Computed properties of HgAt2 (I-42d)

HgAt2 was modelled from ZnAt2 (I-42d; itself a constructed crystal) by replacing Zn by Hg.

HSE06: hybrid DFT (our DFT code), gave the structure
r2SCAN: meta-GGA DFT (our DFT code), relaxed for itself
PET-MAD-S 1.6: machine-learned potential, relaxed for itself

Computing times, on virtual CPUs of a shared Intel Xeon server
Method | k-points | One run
HSE06 (our DFT code) | 4×4×4 | 2.4 min on 6 CPUs
r2SCAN (our DFT code) | 6×6×6 | 2.7 min on 2 CPUs
mTASK (VASP) | 6×6×6 | not given
r2SCAN+rVV10 (VASP) | 6×6×6 | not given
HISS (our DFT code) | 3×3×3 | 2.1 min on 2 CPUs
PET-MAD-S 1.6 | n/a | under 1 s on 1 CPU
One run is the wall time to compute the 6-atom cell from scratch, at fixed geometry with those k-points, plus any analysis of its bands, orbitals and charges, which differs between methods. Semilocal runs correct the energies, forces and stresses of HSE06 (our DFT code) and HISS (our DFT code) for a coarse k-mesh, and a single run's time leaves them out.

Spin-orbit coupling is left out of the properties listed below, though the crystal holds Hg. Spin-orbit coupling splits the 6p bands of At by 2 eV or more, so the gaps, masses and densities of states of a method without it are rough.

data_HgAt2
_symmetry_space_group_name_H-M 'I-42d'
_symmetry_Int_Tables_number 122
_cell_length_a 6.767
_cell_length_b 6.767
_cell_length_c 12.652
_cell_angle_alpha 90
_cell_angle_beta 90
_cell_angle_gamma 90
loop_
_atom_site_label
_atom_site_fract_x
_atom_site_fract_y
_atom_site_fract_z
Hg1 0 0 0
At1 0.25 0.2383 0.375

Property | Method and value
Band gap (eV) | HSE06 gives 1.72, r2SCAN gives 1.14
Formation energy (eV/atom) | HSE06 gives −0.675, r2SCAN gives −0.532, PET-MAD-S 1.6 gives −0.434
Volume per atom (Å³) | HSE06 gives 48.28, r2SCAN gives 45.88, PET-MAD-S 1.6 gives 44.70
Bulk modulus (GPa) | HSE06 gives 5, r2SCAN gives 9, PET-MAD-S 1.6 gives 11

In HSE06 the gap is direct. Local-orbital LDA in the program CP2K disagrees on the band gap, giving 0.61 eV. PBEsol in our DFT code disagrees on the band gap, giving 0.63 eV.

At 0 K, PBEsol in our DFT code finds a vibration that is very soft or unstable, though PBEsol in the program VASP finds no imaginary vibration at the zone centre.